Relaxed surfaces of TlSbF8 (P21)

Miller indices refer to the conventional cell with roughly a = 5.4 Å, b = 5.8 Å, c = 11.2 Å, beta = 79.3°. A slab's termination, or an adsorbate's site, needn't be the most stable one. Unless it was free, the lattice is the bulk crystal's, which may come from another functional.

A (001) slab (16 F, 2 Sb and 2 Tl atoms), relaxed in r2SCAN+rVV10:
20
Lattice="5.3557 0 0 0 5.7813 0 0 0 23.3007" pbc="T T F"
F 0.617 2.618 7.186
F 4.921 5.179 7.358
F 2.26 4.808 7.697
Sb 0.681 4.072 8.332
F 4.493 3.317 9.278
F 1.768 2.989 9.545
F 0.676 5.368 9.774
F 2.529 0.951 11.181
Tl 3.346 2.89 11.213
F 5.223 1.799 11.473
F 4.251 4.689 11.827
Tl 0.772 0 12.088
F 1.589 3.842 12.119
F 3.442 2.477 13.527
F 2.351 0.099 13.756
F 4.981 0.427 14.023
Sb 3.437 1.181 14.969
F 1.858 1.917 15.604
F 4.553 2.288 15.943
F 3.501 5.509 16.115

A (001) slab (32 F, 4 Sb and 4 Tl atoms), relaxed in r2SCAN+rVV10 with the first 26 atoms held:
40
Lattice="5.3557 0 0 0 5.7813 0 0 0 34.261" pbc="T T F"
F 2.526 0.95 11.177
Tl 3.347 2.89 11.211
F 5.221 1.799 11.473
F 4.253 4.689 11.828
Tl 0.771 0 12.089
F 1.592 3.841 12.124
F 3.465 2.483 13.526
F 2.363 0.1 13.739
F 4.985 0.426 14.032
Sb 3.435 1.184 14.964
F 1.841 1.922 15.558
F 4.547 2.282 15.954
F 3.484 5.502 16.101
F 2.693 2.611 18.16
F 1.63 5.173 18.307
F 4.336 4.812 18.703
Sb 2.742 4.075 19.297
F 1.192 3.317 20.229
F 3.814 2.991 20.522
F 2.712 5.373 20.735
F 4.585 0.95 22.137
Tl 0.05 2.89 22.172
F 1.925 1.799 22.433
F 0.956 4.689 22.788
Tl 2.83 0 23.05
F 3.651 3.841 23.084
F 0.617 2.618 7.186
F 4.921 5.179 7.358
F 2.26 4.808 7.697
Sb 0.681 4.072 8.332
F 4.493 3.317 9.278
F 1.768 2.989 9.545
F 0.676 5.368 9.774
F 0.145 2.477 24.487
F 4.41 0.099 24.716
F 1.684 0.427 24.983
Sb 0.141 1.181 25.929
F 3.917 1.917 26.565
F 1.256 2.288 26.903
F 0.205 5.509 27.075
